Relaxed structures: I4/mcm Hf2Si(001) on Fm-3m TiC(100)

1 cell of Hf2Si(001) on 5 of TiC(100), with [010] along [01-3]; the film is strained by +4.6% and +4.6% in the plane and −2.3% along its normal. The learned potential PET-MAD placed the film on the substrate, for up to three pairs of terminations. DFT then relaxed up to 6 Å on each side of the interface, with the rest of the substrate held and the rest of the film rigid, and the same atoms of each slab alone.

The interface (30 C, 20 Hf, 10 Si and 30 Ti atoms), relaxed in r2SCAN+rVV10:
90
Lattice="3.0589 6.1178 0 -6.1178 3.0589 0 0 0 38.4" pbc="T T F"
C -0.001 0 7.124
C -3.06 3.059 7.124
C -0.001 3.059 7.124
C -3.06 6.118 7.124
C -0.001 6.118 7.124
Ti -1.531 1.53 7.225
Ti -4.59 4.589 7.225
Ti -1.531 4.589 7.225
Ti 1.528 4.589 7.225
Ti -1.531 7.648 7.225
Ti -0.001 0.002 9.314
C -1.531 1.529 9.298
Ti -3.06 3.061 9.314
Ti -0.001 3.061 9.314
C -4.59 4.588 9.298
C -1.531 4.588 9.298
C 1.528 4.588 9.298
Ti -3.06 6.12 9.314
Ti -0.001 6.12 9.314
C -1.531 7.647 9.298
Ti -1.531 1.532 11.459
C -3.059 3.058 11.451
C 0 3.058 11.451
Ti -4.589 4.591 11.459
Ti -1.531 4.591 11.459
Ti 1.528 4.591 11.459
C -3.059 6.117 11.451
C 0 6.117 11.451
C 3.059 6.117 11.451
Ti -1.53 7.65 11.459
C -1.534 1.528 13.626
Ti -3.046 3.045 13.594
Ti -0.014 3.074 13.594
C -4.589 4.589 13.635
C -1.526 4.591 13.626
C 1.527 4.593 13.626
Ti -3.045 6.132 13.594
Ti -0.001 6.118 13.616
Ti 3.044 6.105 13.594
C -1.528 7.644 13.626
Ti -4.589 4.589 15.627
Ti -1.52 1.523 15.754
C 0.007 3.05 15.8
C -6.108 3.067 15.8
C -3.067 3.069 15.8
Ti -1.54 4.596 15.754
Ti 1.522 4.579 15.754
C -3.069 6.111 15.8
C -0.001 6.119 15.825
Ti -1.523 7.658 15.754
Ti -3.031 3.011 17.851
Ti -0.029 3.108 17.851
Ti -3.011 6.147 17.851
Ti -0.001 6.118 17.898
Ti 3.01 6.09 17.851
C -1.51 1.526 18.001
C -1.55 4.593 18.001
C 1.525 4.569 18.001
C -1.526 7.668 18.001
C -4.589 4.59 19.168
Hf -0.991 1.588 20.187
Hf 1.587 4.049 20.187
Hf -2.069 4.531 20.187
Hf -1.588 8.187 20.187
Si 0 6.118 21.271
Si -4.589 4.588 21.351
Hf -2.95 2.584 22.665
Hf -0.109 3.535 22.665
Hf 2.583 6.009 22.665
Hf -2.585 6.227 22.664
Si -4.589 4.588 23.931
Si 0 6.118 23.905
Hf -1.052 1.629 25.167
Hf 1.629 4.111 25.168
Hf -2.009 4.491 25.167
Hf -1.629 8.124 25.165
Si -4.59 4.587 26.426
Si 0 6.118 26.425
Hf -2.953 2.586 27.709
Hf -0.112 3.534 27.709
Hf 2.584 6.008 27.71
Hf -2.586 6.225 27.707
Si -4.59 4.589 28.934
Si -0.003 6.117 28.934
Hf -1.015 1.506 30.228
Hf 1.511 4.074 30.223
Hf -2.051 4.609 30.228
Hf -1.514 8.164 30.226
Si -4.588 4.589 31.327
Si -0.002 6.118 31.327

The strained slab of I4/mcm Hf2Si(001) alone (20 Hf and 10 Si atoms), relaxed in r2SCAN+rVV10:
30
Lattice="3.0589 6.1178 0 -6.1178 3.0589 0 0 0 25.6" pbc="T T F"
Hf -1.057 1.641 7.28
Hf 1.643 4.114 7.28
Hf -2.001 4.474 7.28
Hf -1.642 8.118 7.28
Si -4.588 4.587 8.277
Si 0.001 6.116 8.277
Hf -2.96 2.58 9.608
Hf -0.098 3.535 9.609
Hf 2.582 6.018 9.608
Hf -2.581 6.215 9.608
Si -4.588 4.587 10.918
Si 0.001 6.116 10.919
Hf -1.051 1.628 12.169
Hf 1.629 4.109 12.17
Hf -2.008 4.49 12.169
Hf -1.628 8.122 12.168
Si -4.589 4.585 13.428
Si 0 6.116 13.428
Hf -2.952 2.584 14.711
Hf -0.111 3.532 14.712
Hf 2.585 6.006 14.713
Hf -2.585 6.223 14.71
Si -4.589 4.587 15.937
Si -0.002 6.115 15.937
Hf -1.014 1.505 17.231
Hf 1.512 4.072 17.226
Hf -2.05 4.607 17.231
Hf -1.513 8.162 17.229
Si -4.587 4.587 18.329
Si -0.001 6.116 18.33

The interface (30 C, 20 Hf, 10 Si and 30 Ti atoms), relaxed in r2SCAN+rVV10:
90
Lattice="3.0589 6.1178 0 -6.1178 3.0589 0 0 0 38.4" pbc="T T F"
C -0.001 0 7.004
C -3.06 3.059 7.004
C -0.001 3.059 7.004
C -3.06 6.118 7.004
C -0.001 6.118 7.004
Ti -1.531 1.53 7.105
Ti -4.59 4.589 7.105
Ti -1.531 4.589 7.105
Ti 1.528 4.589 7.105
Ti -1.531 7.648 7.105
Ti -0.001 0.002 9.194
C -1.531 1.529 9.177
Ti -3.06 3.061 9.194
Ti -0.001 3.061 9.194
C -4.59 4.588 9.177
C -1.531 4.588 9.177
C 1.528 4.588 9.177
Ti -3.06 6.12 9.194
Ti -0.001 6.12 9.194
C -1.531 7.647 9.177
Ti -1.531 1.532 11.338
C -3.059 3.058 11.331
C 0 3.058 11.331
Ti -4.589 4.591 11.338
Ti -1.531 4.591 11.338
Ti 1.528 4.591 11.338
C -3.059 6.117 11.331
C 0 6.117 11.331
C 3.059 6.117 11.331
Ti -1.53 7.65 11.338
C -1.53 1.53 13.473
Ti -3.057 3.064 13.484
Ti 0.003 3.057 13.484
C -4.588 4.594 13.512
C -1.535 4.591 13.512
C 1.534 4.588 13.512
Ti -3.059 6.119 13.475
Ti -0.004 6.122 13.484
Ti 3.055 6.115 13.484
C -1.531 7.644 13.512
Ti -1.53 1.53 15.594
Ti -4.578 4.589 15.625
Ti -1.53 4.6 15.625
Ti 1.529 4.578 15.625
Ti -1.541 7.648 15.625
C -3.075 3.076 15.666
C 0.016 3.075 15.666
C -3.059 6.118 15.738
C -0.016 6.103 15.666
C -3.044 9.161 15.666
C -1.53 1.53 17.577
Ti -3.06 3.062 17.727
Ti 0.002 3.06 17.727
Ti -0.002 6.118 17.727
Ti -3.059 9.175 17.727
Ti -3.059 6.118 17.824
C -4.605 4.592 17.979
C -1.532 4.573 17.979
C 1.532 4.605 17.979
C -1.514 7.645 17.979
Si -1.529 1.53 19.37
Hf -1.505 4.167 20.233
Hf -5.01 4.565 20.233
Hf 1.506 5.011 20.233
Hf -1.107 7.672 20.234
Si -3.058 6.118 21.468
Si -1.529 1.53 21.684
Hf 0.482 3.17 22.803
Hf -3.169 3.542 22.803
Hf -0.481 6.008 22.803
Hf -2.948 8.695 22.803
Si -1.529 1.53 24.094
Si -3.058 6.118 24.061
Hf -1.43 4.113 25.312
Hf -5.065 4.49 25.311
Hf 1.434 5.065 25.312
Hf -1.053 7.747 25.313
Si -1.531 1.532 26.542
Si -3.06 6.118 26.609
Hf 0.487 3.174 27.858
Hf -3.172 3.544 27.858
Hf -0.486 6.004 27.861
Hf -2.945 8.691 27.858
Si -1.53 1.527 29.031
Si -3.059 6.119 29.227
Hf -1.471 3.988 30.257
Hf -5.182 4.531 30.255
Hf 1.471 5.181 30.256
Hf -0.932 7.712 30.256
Si -1.527 1.527 31.463

The strained slab of I4/mcm Hf2Si(001) alone (20 Hf and 10 Si atoms), relaxed in r2SCAN+rVV10:
30
Lattice="3.0589 6.1178 0 -6.1178 3.0589 0 0 0 25.6" pbc="T T F"
Si -1.527 1.53 6.669
Hf -1.444 4.028 7.859
Hf -5.147 4.507 7.859
Hf 1.449 5.15 7.859
Hf -0.966 7.73 7.859
Si -3.056 6.118 8.854
Si -1.527 1.53 9.057
Hf 0.483 3.163 10.245
Hf -3.159 3.54 10.245
Hf -0.478 6.015 10.245
Hf -2.953 8.697 10.245
Si -3.056 6.118 11.546
Si -1.527 1.53 11.564
Hf -1.428 4.113 12.798
Hf -5.063 4.49 12.797
Hf 1.436 5.065 12.798
Hf -1.051 7.747 12.799
Si -1.529 1.532 14.028
Si -3.058 6.118 14.095
Hf 0.489 3.174 15.345
Hf -3.17 3.544 15.344
Hf -0.484 6.004 15.347
Hf -2.943 8.691 15.344
Si -1.528 1.526 16.517
Si -3.057 6.119 16.713
Hf -1.469 3.988 17.743
Hf -5.18 4.531 17.741
Hf 1.473 5.18 17.742
Hf -0.93 7.712 17.742
Si -1.525 1.527 18.949

The interface (30 C, 20 Hf, 10 Si and 30 Ti atoms), relaxed in r2SCAN+rVV10:
90
Lattice="3.0589 6.1178 0 -6.1178 3.0589 0 0 0 38.4" pbc="T T F"
C -0.001 0 7.498
C -3.06 3.059 7.498
C -0.001 3.059 7.498
C -3.06 6.118 7.498
C -0.001 6.118 7.498
Ti -1.531 1.53 7.599
Ti -4.59 4.589 7.599
Ti -1.531 4.589 7.599
Ti 1.528 4.589 7.599
Ti -1.531 7.648 7.599
Ti -0.001 0.002 9.688
C -1.531 1.529 9.672
Ti -3.06 3.061 9.688
Ti -0.001 3.061 9.688
C -4.59 4.588 9.672
C -1.531 4.588 9.672
C 1.528 4.588 9.672
Ti -3.06 6.12 9.688
Ti -0.001 6.12 9.688
C -1.531 7.647 9.672
Ti -1.531 1.532 11.833
C -3.059 3.058 11.825
C 0 3.058 11.825
Ti -4.589 4.591 11.833
Ti -1.531 4.591 11.833
Ti 1.528 4.591 11.833
C -3.059 6.117 11.825
C 0 6.117 11.825
C 3.059 6.117 11.825
Ti -1.53 7.65 11.833
C -1.533 1.527 13.987
Ti -3.056 3.05 13.973
Ti -0.001 3.054 13.972
C -4.592 4.592 14.017
C -1.533 4.582 14.014
C 1.529 4.588 14
Ti -3.065 6.127 13.952
Ti 0.005 6.129 13.975
Ti 3.055 6.118 13.982
C -1.523 7.652 14
Ti -1.511 1.531 16.136
Ti -4.578 4.583 16.099
Ti -1.538 4.581 16.068
Ti 1.495 4.586 16.105
C -3.06 6.115 16.113
Ti -1.52 7.666 16.106
C -6.097 3.06 16.173
C -3.064 3.078 16.211
C -0.002 3.062 16.213
C -0.014 6.091 16.151
Ti -3.053 6.262 18.091
C -1.541 1.477 18.179
Ti -0.011 6.075 18.201
Ti -3.062 2.98 18.319
Ti -0.005 3.024 18.346
Ti -3.054 9.149 18.26
C 1.523 4.577 18.418
C -1.497 7.62 18.434
C -4.579 4.607 18.697
C -1.601 4.615 18.833
Si -1.654 1.16 19.987
Si -3.157 5.015 20.023
Hf 1.536 4.561 20.728
Hf -1.283 7.085 20.764
Hf -5.274 3.918 21.049
Hf -1.393 3.529 21.185
Si -3.181 5.511 22.327
Si -1.66 0.951 22.374
Hf -0.572 5.451 23.514
Hf -3.07 8.101 23.506
Hf 0.394 2.563 23.556
Hf -3.278 2.935 23.561
Si -1.632 0.921 24.818
Si -3.158 5.532 24.818
Hf -1.535 3.516 26.044
Hf -5.172 3.896 26.043
Hf 1.326 4.469 26.042
Hf -1.157 7.152 26.043
Si -1.634 0.933 27.32
Si -3.161 5.522 27.32
Hf 0.372 2.564 28.595
Hf -3.265 2.942 28.598
Hf -0.583 5.423 28.595
Hf -3.064 8.105 28.596
Si -1.634 0.932 29.852
Si -3.164 5.52 29.855
Hf -1.564 3.503 30.943
Hf -5.185 3.924 30.944
Hf 1.354 4.48 30.944
Hf -1.145 7.121 30.944

The strained slab of I4/mcm Hf2Si(001) alone (20 Hf and 10 Si atoms), relaxed in r2SCAN+rVV10:
30
Lattice="3.0589 6.1178 0 -6.1178 3.0589 0 0 0 25.6" pbc="T T F"
Si -1.626 0.932 7.286
Si -3.156 5.52 7.286
Hf -1.634 3.478 8.408
Hf -5.197 3.999 8.409
Hf 1.442 4.504 8.408
Hf -1.113 7.042 8.409
Si -1.626 0.932 9.663
Si -3.155 5.521 9.663
Hf 0.378 2.568 10.885
Hf -3.262 2.935 10.885
Hf -0.57 5.413 10.885
Hf -3.048 8.105 10.885
Si -1.626 0.932 12.192
Si -3.155 5.52 12.193
Hf -1.526 3.513 13.425
Hf -5.164 3.893 13.424
Hf 1.334 4.467 13.423
Hf -1.148 7.149 13.424
Si -1.625 0.93 14.701
Si -3.153 5.52 14.701
Hf 0.38 2.561 15.976
Hf -3.257 2.939 15.978
Hf -0.574 5.421 15.976
Hf -3.055 8.103 15.977
Si -1.626 0.93 17.232
Si -3.156 5.518 17.236
Hf -1.555 3.5 18.324
Hf -5.176 3.921 18.325
Hf 1.363 4.478 18.325
Hf -1.136 7.118 18.324
